Relaxed surfaces of Y2Ru2O7 (Fd-3m)

Miller indices refer to the conventional cell with roughly a = 10.3 Å. A slab's termination, or an adsorbate's site, needn't be the most stable one. Unless it was free, the lattice is the bulk crystal's, which may come from another functional.

A (110) slab with OH added as an adsorbate (HO57Ru16Y16, net moment 1 μB), relaxed in r2SCAN with the first 28 atoms held:
90
Lattice="7.177 0 0 0 10.145 0 0 0 30.2172" pbc="T T F"
O 1.969 8.902 6.543
O 5.18 8.902 6.528
Ru 3.591 9.951 6.808
Y 0.012 0.071 6.883
O 5.093 1.241 7.031
O 2.106 1.265 7.025
O 3.583 6.406 8.433
Ru 1.864 2.395 8.527
Ru 5.322 2.392 8.532
O 3.597 3.221 8.475
O 7.17 6.094 8.472
Y 1.795 7.59 8.529
Y 5.368 7.586 8.534
O 7.164 8.926 8.537
O 0.005 1.556 8.567
O 3.586 9.274 8.577
O 1.514 3.814 9.882
O 5.65 3.828 9.891
O 2.064 1.278 10.08
O 5.116 1.262 10.064
Y 3.573 5.015 10.064
Ru 7.159 5.146 10.156
Ru 3.595 0.016 10.334
Y 0.013 10.101 10.373
O 1.543 6.339 10.569
O 5.613 6.327 10.579
O 2.07 8.892 10.574
O 5.097 8.89 10.591
O 3.581 3.847 12.003
O 7.176 4.26 11.998
O 3.585 0.872 12.099
O 7.174 1.31 12.1
Y 1.76 2.632 12.072
Y 5.405 2.63 12.083
O 3.587 6.787 12.104
Ru 1.8 7.608 12.093
Ru 5.375 7.612 12.081
O 0 8.463 12.095
O 1.501 6.367 13.592
O 5.652 6.37 13.61
O 2.069 8.906 13.605
O 5.118 8.907 13.617
Ru 0.006 5.097 13.836
Y 3.597 5.126 13.802
Ru 3.578 0.027 13.883
Y 7.157 0.061 13.923
O 2.075 1.296 14.126
O 5.105 1.302 14.11
O 1.511 3.829 14.111
O 5.645 3.835 14.098
O 7.172 1.709 15.621
Ru 1.784 2.534 15.632
Ru 5.383 2.539 15.641
O 3.582 3.397 15.625
O -0.001 5.942 15.63
O 3.582 6.383 15.618
Y 5.352 7.7 15.631
Y 1.826 7.719 15.652
O 7.17 8.918 15.715
O 3.593 9.331 15.723
O 2.032 1.269 17.145
O 5.145 1.254 17.127
O 1.516 3.822 17.145
O 5.65 3.831 17.124
Y 3.568 5.038 17.354
Ru 7.164 5.093 17.387
Ru 3.597 0.078 17.575
O 5.633 6.342 17.648
O 1.532 6.352 17.633
Y 0.007 10.103 17.644
O 2.06 8.881 17.803
O 5.111 8.912 17.861
O 3.585 1.043 19.231
Y 1.763 2.559 19.175
Y 5.404 2.556 19.176
O 3.587 3.882 19.216
O 7.163 4.289 19.161
O 3.582 6.649 19.172
Ru 1.72 7.476 19.179
Ru 5.442 7.467 19.184
O 0 8.289 19.235
O 7.17 1.357 19.265
O 1.461 6.27 20.63
O 5.661 6.313 20.692
Y 3.599 5.166 20.867
Ru 0.01 4.904 21.041
O 1.547 3.766 21.191
O 5.621 3.79 21.182
O 0.01 5.415 22.89
H 7.111 4.621 23.433

A (110) slab with OH added as an adsorbate (HO57Ru16Y16, net moment 1 μB), relaxed in r2SCAN with the first 28 atoms held:
90
Lattice="7.177 0 0 0 10.145 0 0 0 30.2172" pbc="T T F"
O 1.969 8.902 6.543
O 5.18 8.902 6.528
Ru 3.591 9.951 6.808
Y 0.012 0.071 6.883
O 5.093 1.241 7.031
O 2.106 1.265 7.025
O 3.583 6.406 8.433
Ru 1.864 2.395 8.527
Ru 5.322 2.392 8.532
O 3.597 3.221 8.475
O 7.17 6.094 8.472
Y 1.795 7.59 8.529
Y 5.368 7.586 8.534
O 7.164 8.926 8.537
O 0.005 1.556 8.567
O 3.586 9.274 8.577
O 1.514 3.814 9.882
O 5.65 3.828 9.891
O 2.064 1.278 10.08
O 5.116 1.262 10.064
Y 3.573 5.015 10.064
Ru 7.159 5.146 10.156
Ru 3.595 0.016 10.334
Y 0.013 10.101 10.373
O 1.543 6.339 10.569
O 5.613 6.327 10.579
O 2.07 8.892 10.574
O 5.097 8.89 10.591
O 3.582 3.846 12.002
O 7.176 4.259 11.998
O 3.585 0.872 12.099
O 7.174 1.31 12.1
Y 1.76 2.632 12.072
Y 5.405 2.63 12.082
O 3.587 6.787 12.104
Ru 1.8 7.608 12.093
Ru 5.375 7.612 12.081
O 0 8.463 12.095
O 1.501 6.367 13.592
O 5.653 6.371 13.61
O 2.069 8.906 13.605
O 5.117 8.907 13.617
Ru 0.006 5.097 13.836
Y 3.597 5.126 13.801
Ru 3.577 0.027 13.883
Y 7.157 0.06 13.923
O 2.075 1.296 14.126
O 5.105 1.302 14.11
O 1.511 3.829 14.111
O 5.645 3.834 14.098
O 7.172 1.709 15.62
Ru 1.785 2.534 15.632
Ru 5.384 2.539 15.641
O 3.583 3.396 15.625
O 0 5.941 15.63
O 3.581 6.383 15.618
Y 5.351 7.702 15.633
Y 1.825 7.717 15.651
O 7.17 8.918 15.714
O 3.594 9.331 15.723
O 2.034 1.269 17.143
O 5.147 1.254 17.13
O 1.518 3.823 17.145
O 5.652 3.83 17.122
Y 3.57 5.038 17.352
Ru 7.164 5.092 17.387
Ru 3.598 0.078 17.575
O 5.631 6.341 17.649
O 1.53 6.353 17.634
Y 0.005 10.102 17.644
O 2.059 8.881 17.801
O 5.109 8.909 17.861
O 3.588 1.041 19.23
Y 1.77 2.556 19.173
Y 5.41 2.555 19.176
O 3.599 3.88 19.212
O 7.158 4.286 19.162
O 3.574 6.649 19.172
Ru 1.717 7.479 19.177
Ru 5.438 7.462 19.188
O 7.174 8.288 19.235
O 7.175 1.355 19.265
O 1.452 6.273 20.634
O 5.651 6.305 20.686
Y 3.568 5.162 20.864
Ru 0.014 4.901 21.04
O 1.576 3.771 21.168
O 5.638 3.788 21.206
O 0.032 5.408 22.888
H 6.806 4.702 23.408

A (110) slab with O added as an adsorbate (O57Ru16Y16, net moment 2 μB), relaxed in r2SCAN with the first 28 atoms held:
89
Lattice="7.177 0 0 0 10.145 0 0 0 30.2172" pbc="T T F"
O 1.969 8.902 6.543
O 5.18 8.902 6.528
Ru 3.591 9.951 6.808
Y 0.012 0.071 6.883
O 5.093 1.241 7.031
O 2.106 1.265 7.025
O 3.583 6.406 8.433
Ru 1.864 2.395 8.527
Ru 5.322 2.392 8.532
O 3.597 3.221 8.475
O 7.17 6.094 8.472
Y 1.795 7.59 8.529
Y 5.368 7.586 8.534
O 7.164 8.926 8.537
O 0.005 1.556 8.567
O 3.586 9.274 8.577
O 1.514 3.814 9.882
O 5.65 3.828 9.891
O 2.064 1.278 10.08
O 5.116 1.262 10.064
Y 3.573 5.015 10.064
Ru 7.159 5.146 10.156
Ru 3.595 0.016 10.334
Y 0.013 10.101 10.373
O 1.543 6.339 10.569
O 5.613 6.327 10.579
O 2.07 8.892 10.574
O 5.097 8.89 10.591
O 3.581 3.846 12.002
O 7.176 4.26 11.999
O 3.585 0.871 12.099
O 7.174 1.31 12.1
Y 1.761 2.631 12.073
Y 5.406 2.631 12.083
O 3.586 6.787 12.102
Ru 1.799 7.607 12.094
Ru 5.375 7.612 12.082
O 0 8.463 12.096
O 1.502 6.365 13.592
O 5.651 6.371 13.612
O 2.069 8.906 13.604
O 5.118 8.906 13.616
Ru 0.006 5.097 13.84
Y 3.597 5.126 13.8
Ru 3.579 0.026 13.882
Y 7.157 0.059 13.922
O 2.074 1.294 14.125
O 5.107 1.302 14.107
O 1.509 3.826 14.111
O 5.645 3.833 14.099
O 7.172 1.701 15.627
Ru 1.783 2.533 15.63
Ru 5.381 2.535 15.641
O 3.579 3.401 15.622
O 7.175 5.931 15.638
O 3.579 6.384 15.617
Y 5.357 7.692 15.631
Y 1.827 7.719 15.653
O 7.171 8.915 15.714
O 3.599 9.33 15.72
O 5.137 1.248 17.115
O 2.04 1.264 17.14
O 1.509 3.816 17.14
O 5.636 3.829 17.122
Y 3.561 5.027 17.339
Ru 7.15 5.08 17.41
Ru 3.6 0.081 17.576
O 1.513 6.357 17.64
Y 0.015 10.11 17.635
O 5.619 6.34 17.653
O 2.081 8.876 17.805
O 5.111 8.915 17.875
O 3.581 1.034 19.227
Y 1.747 2.579 19.181
Y 5.412 2.576 19.202
O 3.577 3.882 19.185
O 7.159 4.327 19.171
O 3.583 6.683 19.223
Ru 1.737 7.455 19.186
Ru 5.454 7.465 19.193
O 0.032 8.267 19.216
O 7.172 1.355 19.253
O 1.464 6.224 20.621
O 5.7 6.318 20.66
Y 3.65 5.104 20.876
O 5.562 3.773 21.132
O 1.578 3.777 21.171
Ru 0.028 4.932 21.185
O 7.047 5.377 22.804

A (110) slab with O added as an adsorbate (O57Ru16Y16), relaxed in r2SCAN with the first 28 atoms held:
89
Lattice="7.177 0 0 0 10.145 0 0 0 30.2172" pbc="T T F"
O 1.969 8.902 6.543
O 5.18 8.902 6.528
Ru 3.591 9.951 6.808
Y 0.012 0.071 6.883
O 5.093 1.241 7.031
O 2.106 1.265 7.025
O 3.583 6.406 8.433
Ru 1.864 2.395 8.527
Ru 5.322 2.392 8.532
O 3.597 3.221 8.475
O 7.17 6.094 8.472
Y 1.795 7.59 8.529
Y 5.368 7.586 8.534
O 7.164 8.926 8.537
O 0.005 1.556 8.567
O 3.586 9.274 8.577
O 1.514 3.814 9.882
O 5.65 3.828 9.891
O 2.064 1.278 10.08
O 5.116 1.262 10.064
Y 3.573 5.015 10.064
Ru 7.159 5.146 10.156
Ru 3.595 0.016 10.334
Y 0.013 10.101 10.373
O 1.543 6.339 10.569
O 5.613 6.327 10.579
O 2.07 8.892 10.574
O 5.097 8.89 10.591
O 3.583 3.846 12.001
O 0.001 4.26 11.999
O 3.593 0.872 12.099
O 7.174 1.311 12.1
Y 1.76 2.634 12.066
Y 5.408 2.632 12.084
O 3.585 6.786 12.102
Ru 1.798 7.608 12.094
Ru 5.375 7.612 12.081
O 7.176 8.465 12.095
O 1.498 6.37 13.601
O 5.653 6.37 13.609
O 2.069 8.909 13.6
O 5.12 8.907 13.617
Ru 0.007 5.094 13.847
Y 3.597 5.132 13.794
Ru 3.579 0.027 13.881
Y 7.156 0.057 13.921
O 2.08 1.3 14.12
O 5.105 1.305 14.12
O 1.515 3.829 14.109
O 5.648 3.833 14.104
O 0.001 1.714 15.619
Ru 1.785 2.538 15.62
Ru 5.387 2.54 15.65
O 3.588 3.398 15.626
O 7.149 5.916 15.646
O 3.583 6.392 15.604
Y 5.37 7.675 15.627
Y 1.828 7.72 15.657
O 7.171 8.916 15.709
O 3.591 9.328 15.714
O 5.145 1.248 17.124
O 2.048 1.254 17.132
O 1.506 3.813 17.142
O 5.682 3.808 17.165
Y 3.565 5.045 17.339
Ru 7.167 5.072 17.426
Ru 3.6 0.062 17.553
O 1.506 6.356 17.629
Y -0.001 10.101 17.643
O 5.642 6.332 17.695
O 2.05 8.884 17.797
O 5.109 8.898 17.821
Y 1.831 2.482 19.138
O 3.586 3.875 19.128
O 3.544 6.679 19.113
O 3.623 1.001 19.228
Y 5.394 2.559 19.219
Ru 1.684 7.478 19.181
Ru 5.394 7.523 19.196
O 7.173 1.359 19.256
O 0.103 4.224 19.252
O 7.161 8.322 19.258
O 1.388 6.266 20.653
Y 3.574 5.209 20.815
Ru 6.938 5.113 20.927
O 5.506 6.596 20.864
O 5.404 3.967 21.111
O 2.108 3.507 21.231
O 0.909 3.948 21.87

A (110) slab with O added as an adsorbate (O57Ru16Y16, net moment 2 μB), relaxed in r2SCAN with the first 28 atoms held:
89
Lattice="7.177 0 0 0 10.145 0 0 0 30.2172" pbc="T T F"
O 1.969 8.902 6.543
O 5.18 8.902 6.528
Ru 3.591 9.951 6.808
Y 0.012 0.071 6.883
O 5.093 1.241 7.031
O 2.106 1.265 7.025
O 3.583 6.406 8.433
Ru 1.864 2.395 8.527
Ru 5.322 2.392 8.532
O 3.597 3.221 8.475
O 7.17 6.094 8.472
Y 1.795 7.59 8.529
Y 5.368 7.586 8.534
O 7.164 8.926 8.537
O 0.005 1.556 8.567
O 3.586 9.274 8.577
O 1.514 3.814 9.882
O 5.65 3.828 9.891
O 2.064 1.278 10.08
O 5.116 1.262 10.064
Y 3.573 5.015 10.064
Ru 7.159 5.146 10.156
Ru 3.595 0.016 10.334
Y 0.013 10.101 10.373
O 1.543 6.339 10.569
O 5.613 6.327 10.579
O 2.07 8.892 10.574
O 5.097 8.89 10.591
O 3.582 3.846 12.004
O 7.174 4.258 12
O 3.584 0.872 12.099
O 7.174 1.308 12.102
Y 1.759 2.632 12.068
Y 5.406 2.629 12.081
O 3.587 6.789 12.097
Ru 1.8 7.609 12.093
Ru 5.374 7.614 12.08
O -0.001 8.465 12.099
O 1.511 6.362 13.588
O 5.647 6.37 13.609
O 2.066 8.905 13.606
O 5.115 8.912 13.612
Ru 0.006 5.102 13.844
Y 3.597 5.129 13.802
Ru 3.572 0.026 13.881
Y 7.16 0.064 13.932
O 2.066 1.299 14.126
O 5.107 1.304 14.111
O 1.499 3.823 14.113
O 5.656 3.829 14.106
Ru 5.375 2.547 15.636
Ru 1.78 2.551 15.625
O 3.575 3.411 15.593
O 0.015 5.941 15.63
O 3.578 6.383 15.617
Y 5.353 7.69 15.617
O 7.167 1.706 15.658
Y 1.814 7.691 15.66
O 7.172 8.916 15.723
O 3.582 9.331 15.71
O 2.08 1.251 17.129
O 5.049 1.267 17.113
O 1.518 3.816 17.135
O 5.642 3.836 17.104
Y 3.568 5.037 17.365
Ru 7.154 5.082 17.418
Ru 3.591 0.074 17.583
O 5.638 6.357 17.625
O 1.525 6.35 17.669
Y 0.012 10.078 17.664
O 2.109 8.893 17.843
O 5.066 8.915 17.838
O 7.165 1.334 19.242
Y 1.714 2.611 19.206
O 3.579 3.826 19.156
O 7.151 4.271 19.163
O 3.599 6.616 19.218
Ru 1.734 7.441 19.246
Ru 5.443 7.445 19.177
O 7.167 8.269 19.199
O 3.579 0.945 19.251
Y 5.429 2.598 19.294
O 5.764 6.232 20.592
O 1.495 6.328 20.718
Y 3.63 5.031 20.894
O 1.6 3.809 21.105
O 5.472 3.751 21.171
Ru 0.012 5 21.187
O 7.086 5.312 22.838

A (110) slab with O added as an adsorbate (O57Ru16Y16), relaxed in r2SCAN with the first 28 atoms held:
89
Lattice="7.177 0 0 0 10.145 0 0 0 30.2172" pbc="T T F"
O 1.969 8.902 6.543
O 5.18 8.902 6.528
Ru 3.591 9.951 6.808
Y 0.012 0.071 6.883
O 5.093 1.241 7.031
O 2.106 1.265 7.025
O 3.583 6.406 8.433
Ru 1.864 2.395 8.527
Ru 5.322 2.392 8.532
O 3.597 3.221 8.475
O 7.17 6.094 8.472
Y 1.795 7.59 8.529
Y 5.368 7.586 8.534
O 7.164 8.926 8.537
O 0.005 1.556 8.567
O 3.586 9.274 8.577
O 1.514 3.814 9.882
O 5.65 3.828 9.891
O 2.064 1.278 10.08
O 5.116 1.262 10.064
Y 3.573 5.015 10.064
Ru 7.159 5.146 10.156
Ru 3.595 0.016 10.334
Y 0.013 10.101 10.373
O 1.543 6.339 10.569
O 5.613 6.327 10.579
O 2.07 8.892 10.574
O 5.097 8.89 10.591
O 3.582 3.844 12.003
O -0.001 4.257 11.999
O 3.586 0.869 12.099
O 7.174 1.307 12.103
Y 1.761 2.629 12.069
Y 5.407 2.629 12.078
O 3.586 6.789 12.096
Ru 1.8 7.609 12.093
Ru 5.374 7.614 12.08
O 0 8.464 12.1
O 1.51 6.363 13.588
O 5.647 6.367 13.604
O 2.069 8.904 13.608
O 5.117 8.906 13.618
Ru 0.006 5.101 13.839
Y 3.594 5.126 13.801
Ru 3.576 0.024 13.882
Y 7.159 0.065 13.936
O 2.07 1.296 14.124
O 5.112 1.299 14.107
O 1.5 3.825 14.112
O 5.656 3.829 14.1
Ru 5.377 2.547 15.628
Ru 1.785 2.55 15.624
O 3.58 3.405 15.583
O 7.173 5.953 15.622
O 3.582 6.383 15.614
Y 5.365 7.671 15.623
O 7.17 1.715 15.652
Y 1.821 7.7 15.654
O 7.169 8.92 15.734
O 3.596 9.333 15.717
O 2.086 1.253 17.13
O 5.065 1.264 17.114
O 1.532 3.816 17.127
O 5.633 3.835 17.102
Y 3.569 5.045 17.368
Ru 7.162 5.084 17.402
Ru 3.596 0.075 17.583
O 1.531 6.356 17.633
O 5.636 6.349 17.659
Y 0.009 10.067 17.68
O 2.102 8.9 17.832
O 5.047 8.918 17.892
O 7.165 4.271 19.132
O 3.582 0.976 19.24
O 7.167 1.354 19.237
Y 1.736 2.605 19.212
Y 5.432 2.613 19.212
O 3.584 3.849 19.185
O 3.58 6.601 19.188
Ru 1.727 7.437 19.213
Ru 5.439 7.433 19.23
O 7.172 8.279 19.214
O 1.448 6.332 20.676
O 5.651 6.361 20.731
Y 3.586 5.09 20.906
O 5.557 3.816 21.136
Ru 0.011 4.936 21.135
O 1.627 3.796 21.156
O 7.15 5.368 22.818

A (110) slab with O added as an adsorbate (O57Ru16Y16, net moment 5.9 μB), relaxed in r2SCAN with the first 28 atoms held:
89
Lattice="7.177 0 0 0 10.145 0 0 0 30.2172" pbc="T T F"
O 1.969 8.902 6.543
O 5.18 8.902 6.528
Ru 3.591 9.951 6.808
Y 0.012 0.071 6.883
O 5.093 1.241 7.031
O 2.106 1.265 7.025
O 3.583 6.406 8.433
Ru 1.864 2.395 8.527
Ru 5.322 2.392 8.532
O 3.597 3.221 8.475
O 7.17 6.094 8.472
Y 1.795 7.59 8.529
Y 5.368 7.586 8.534
O 7.164 8.926 8.537
O 0.005 1.556 8.567
O 3.586 9.274 8.577
O 1.514 3.814 9.882
O 5.65 3.828 9.891
O 2.064 1.278 10.08
O 5.116 1.262 10.064
Y 3.573 5.015 10.064
Ru 7.159 5.146 10.156
Ru 3.595 0.016 10.334
Y 0.013 10.101 10.373
O 1.543 6.339 10.569
O 5.613 6.327 10.579
O 2.07 8.892 10.574
O 5.097 8.89 10.591
O 3.582 3.845 12.003
O 7.176 4.259 11.999
O 3.585 0.87 12.098
O 7.175 1.307 12.103
Y 1.76 2.63 12.067
Y 5.407 2.628 12.078
O 3.587 6.789 12.097
Ru 1.801 7.609 12.093
Ru 5.374 7.614 12.081
O 0 8.464 12.1
O 1.509 6.362 13.589
O 5.648 6.368 13.607
O 2.069 8.903 13.607
O 5.116 8.905 13.618
Ru 0.005 5.101 13.838
Y 3.597 5.127 13.802
Ru 3.575 0.023 13.88
Y 7.159 0.063 13.934
O 2.068 1.295 14.124
O 5.112 1.298 14.105
O 1.5 3.824 14.108
O 5.656 3.828 14.099
Ru 5.376 2.545 15.627
Ru 1.784 2.55 15.619
O 3.579 3.405 15.58
O 0.004 5.947 15.627
O 3.582 6.383 15.617
Y 5.36 7.681 15.632
O 7.17 1.712 15.653
Y 1.821 7.697 15.657
O 7.174 8.917 15.73
O 3.592 9.334 15.714
O 2.089 1.258 17.128
O 5.064 1.268 17.116
O 1.53 3.821 17.121
O 5.63 3.836 17.096
Y 3.573 5.043 17.37
Ru 7.157 5.081 17.401
Ru 3.596 0.073 17.58
O 5.63 6.342 17.656
O 1.526 6.356 17.652
Y 0.02 10.07 17.675
O 2.112 8.894 17.835
O 5.064 8.918 17.862
O 7.163 4.239 19.121
O 3.581 0.957 19.241
O 7.17 1.344 19.242
Y 1.729 2.611 19.203
Y 5.434 2.606 19.229
O 3.585 3.841 19.183
O 3.587 6.604 19.194
Ru 1.731 7.427 19.232
Ru 5.443 7.45 19.214
O 0.006 8.28 19.209
O 5.722 6.347 20.678
O 1.515 6.366 20.741
Y 3.594 5.086 20.909
O 1.613 3.83 21.133
Ru 7.166 4.947 21.145
O 5.538 3.805 21.15
O 7.162 5.372 22.832

A (110) slab with O2H added as an adsorbate (HO58Ru16Y16, net moment 1 μB), relaxed in r2SCAN with the first 28 atoms held:
91
Lattice="7.177 0 0 0 10.145 0 0 0 30.2172" pbc="T T F"
O 1.969 8.902 6.543
O 5.18 8.902 6.528
Ru 3.591 9.951 6.808
Y 0.012 0.071 6.883
O 5.093 1.241 7.031
O 2.106 1.265 7.025
O 3.583 6.406 8.433
Ru 1.864 2.395 8.527
Ru 5.322 2.392 8.532
O 3.597 3.221 8.475
O 7.17 6.094 8.472
Y 1.795 7.59 8.529
Y 5.368 7.586 8.534
O 7.164 8.926 8.537
O 0.005 1.556 8.567
O 3.586 9.274 8.577
O 1.514 3.814 9.882
O 5.65 3.828 9.891
O 2.064 1.278 10.08
O 5.116 1.262 10.064
Y 3.573 5.015 10.064
Ru 7.159 5.146 10.156
Ru 3.595 0.016 10.334
Y 0.013 10.101 10.373
O 1.543 6.339 10.569
O 5.613 6.327 10.579
O 2.07 8.892 10.574
O 5.097 8.89 10.591
O 3.583 3.847 12.002
O 0 4.259 11.998
O 3.587 0.872 12.099
O 7.175 1.31 12.1
Y 1.762 2.632 12.071
Y 5.406 2.63 12.083
O 3.588 6.787 12.103
Ru 1.801 7.608 12.093
Ru 5.376 7.612 12.08
O 0.001 8.463 12.095
O 1.504 6.367 13.593
O 5.654 6.37 13.609
O 2.071 8.906 13.605
O 5.12 8.908 13.617
Ru 0.008 5.097 13.836
Y 3.598 5.125 13.802
Ru 3.579 0.028 13.883
Y 7.159 0.062 13.923
O 2.076 1.296 14.125
O 5.107 1.303 14.111
O 1.514 3.829 14.11
O 5.647 3.835 14.098
O 7.174 1.71 15.622
Ru 1.786 2.536 15.63
Ru 5.384 2.54 15.642
O 3.583 3.397 15.624
O 0.001 5.942 15.631
O 3.586 6.382 15.619
Y 5.359 7.696 15.623
Y 1.83 7.717 15.652
O 7.175 8.917 15.713
O 3.596 9.33 15.722
O 2.036 1.268 17.144
O 5.148 1.252 17.123
O 1.517 3.822 17.141
O 5.648 3.834 17.124
Y 3.568 5.037 17.355
Ru 7.168 5.093 17.389
Ru 3.6 0.078 17.573
O 1.538 6.354 17.631
Y 0.013 10.106 17.639
O 5.637 6.341 17.653
O 2.067 8.883 17.806
O 5.119 8.911 17.854
O 3.585 1.042 19.228
Y 1.766 2.551 19.17
Y 5.396 2.562 19.184
O 3.573 3.88 19.212
O 7.166 4.294 19.155
O 3.599 6.646 19.176
Ru 1.733 7.474 19.181
Ru 5.444 7.482 19.175
O 0.005 8.293 19.237
O 7.168 1.362 19.258
O 1.485 6.276 20.626
O 5.682 6.37 20.752
Y 3.615 5.15 20.876
Ru 0.025 4.898 21.029
O 1.54 3.765 21.203
O 5.588 3.81 21.151
H 6.403 7.086 22.234
O 0.054 5.53 22.845
O 6.952 6.898 23.03

A (110) slab with O2H added as an adsorbate (HO58Ru16Y16, net moment 1 μB), relaxed in r2SCAN with the first 28 atoms held:
91
Lattice="7.177 0 0 0 10.145 0 0 0 30.2172" pbc="T T F"
O 1.969 8.902 6.543
O 5.18 8.902 6.528
Ru 3.591 9.951 6.808
Y 0.012 0.071 6.883
O 5.093 1.241 7.031
O 2.106 1.265 7.025
O 3.583 6.406 8.433
Ru 1.864 2.395 8.527
Ru 5.322 2.392 8.532
O 3.597 3.221 8.475
O 7.17 6.094 8.472
Y 1.795 7.59 8.529
Y 5.368 7.586 8.534
O 7.164 8.926 8.537
O 0.005 1.556 8.567
O 3.586 9.274 8.577
O 1.514 3.814 9.882
O 5.65 3.828 9.891
O 2.064 1.278 10.08
O 5.116 1.262 10.064
Y 3.573 5.015 10.064
Ru 7.159 5.146 10.156
Ru 3.595 0.016 10.334
Y 0.013 10.101 10.373
O 1.543 6.339 10.569
O 5.613 6.327 10.579
O 2.07 8.892 10.574
O 5.097 8.89 10.591
O 3.581 3.847 12.004
O 7.176 4.259 11.997
O 3.587 0.872 12.099
O 7.174 1.31 12.1
Y 1.76 2.633 12.071
Y 5.405 2.63 12.082
O 3.586 6.787 12.105
Ru 1.8 7.608 12.092
Ru 5.375 7.612 12.081
O 0 8.463 12.095
O 1.501 6.369 13.595
O 5.652 6.37 13.61
O 2.07 8.908 13.603
O 5.118 8.906 13.617
Ru 0.004 5.097 13.836
Y 3.597 5.124 13.807
Ru 3.58 0.028 13.882
Y 7.157 0.061 13.923
O 2.076 1.298 14.124
O 5.106 1.301 14.111
O 1.512 3.831 14.111
O 5.644 3.834 14.097
O 7.172 1.713 15.618
Ru 1.787 2.535 15.629
Ru 5.385 2.541 15.641
O 3.583 3.396 15.63
O 7.17 5.939 15.63
O 3.585 6.379 15.624
Y 1.829 7.717 15.642
Y 5.354 7.697 15.636
O 7.171 8.916 15.713
O 3.601 9.33 15.721
O 2.037 1.265 17.134
O 5.15 1.257 17.135
O 5.65 3.833 17.119
O 1.518 3.823 17.151
Y 3.579 5.042 17.372
Ru 7.166 5.092 17.385
Ru 3.602 0.075 17.571
O 1.535 6.353 17.619
Y 7.17 10.098 17.644
O 5.637 6.341 17.659
O 2.06 8.888 17.787
O 5.11 8.903 17.869
O 3.587 1.035 19.229
Y 1.778 2.539 19.154
Y 5.409 2.557 19.185
O 3.604 3.885 19.237
O 7.113 4.258 19.157
O 3.579 6.647 19.181
Ru 1.724 7.49 19.151
Ru 5.445 7.453 19.208
O 0 8.29 19.233
O 7.174 1.35 19.265
O 1.444 6.246 20.556
O 5.659 6.311 20.722
Y 3.509 5.176 20.907
Ru 0.037 4.882 21.015
O 1.571 3.734 21.12
O 5.662 3.808 21.253
O 0.345 5.369 22.884
O 1.753 5.608 23.127
H 1.82 5.233 24.015

A (110) slab with O2H added as an adsorbate (HO58Ru16Y16, net moment 1 μB), relaxed in r2SCAN with the first 28 atoms held:
91
Lattice="7.177 0 0 0 10.145 0 0 0 30.2172" pbc="T T F"
O 1.969 8.902 6.543
O 5.18 8.902 6.528
Ru 3.591 9.951 6.808
Y 0.012 0.071 6.883
O 5.093 1.241 7.031
O 2.106 1.265 7.025
O 3.583 6.406 8.433
Ru 1.864 2.395 8.527
Ru 5.322 2.392 8.532
O 3.597 3.221 8.475
O 7.17 6.094 8.472
Y 1.795 7.59 8.529
Y 5.368 7.586 8.534
O 7.164 8.926 8.537
O 0.005 1.556 8.567
O 3.586 9.274 8.577
O 1.514 3.814 9.882
O 5.65 3.828 9.891
O 2.064 1.278 10.08
O 5.116 1.262 10.064
Y 3.573 5.015 10.064
Ru 7.159 5.146 10.156
Ru 3.595 0.016 10.334
Y 0.013 10.101 10.373
O 1.543 6.339 10.569
O 5.613 6.327 10.579
O 2.07 8.892 10.574
O 5.097 8.89 10.591
O 3.581 3.847 12.003
O -0.001 4.259 11.997
O 3.587 0.872 12.099
O 7.174 1.31 12.1
Y 1.76 2.633 12.072
Y 5.404 2.629 12.082
O 3.586 6.787 12.105
Ru 1.8 7.608 12.092
Ru 5.375 7.612 12.081
O 0 8.463 12.095
O 1.501 6.369 13.594
O 5.652 6.37 13.609
O 2.07 8.908 13.603
O 5.118 8.906 13.617
Ru 0.004 5.097 13.835
Y 3.598 5.124 13.806
Ru 3.579 0.028 13.882
Y 7.156 0.061 13.923
O 2.076 1.298 14.125
O 5.106 1.301 14.111
O 1.512 3.831 14.111
O 5.644 3.834 14.097
O 7.172 1.714 15.618
Ru 1.787 2.536 15.63
Ru 5.384 2.541 15.641
O 3.583 3.396 15.63
O 7.17 5.94 15.629
O 3.585 6.38 15.623
Y 1.829 7.717 15.641
Y 5.354 7.697 15.636
O 7.171 8.917 15.713
O 3.601 9.331 15.722
O 2.037 1.266 17.135
O 5.15 1.257 17.136
O 5.65 3.833 17.119
O 1.516 3.823 17.151
Y 3.579 5.044 17.371
Ru 7.166 5.093 17.384
Ru 3.602 0.075 17.571
O 1.537 6.352 17.617
Y 7.172 10.098 17.644
O 5.636 6.342 17.657
O 2.061 8.888 17.788
O 5.109 8.903 17.871
O 3.586 1.036 19.23
Y 1.778 2.541 19.155
Y 5.407 2.555 19.182
O 3.601 3.883 19.235
O 7.111 4.27 19.157
O 3.581 6.642 19.181
Ru 1.725 7.487 19.151
Ru 5.445 7.452 19.208
O 0 8.289 19.232
O 7.174 1.352 19.265
O 1.446 6.251 20.555
O 5.66 6.315 20.726
Y 3.517 5.166 20.908
Ru 0.035 4.882 21.017
O 1.57 3.741 21.126
O 5.654 3.81 21.243
O 0.317 5.411 22.877
O 1.73 5.573 23.155
H 1.678 6.31 23.778
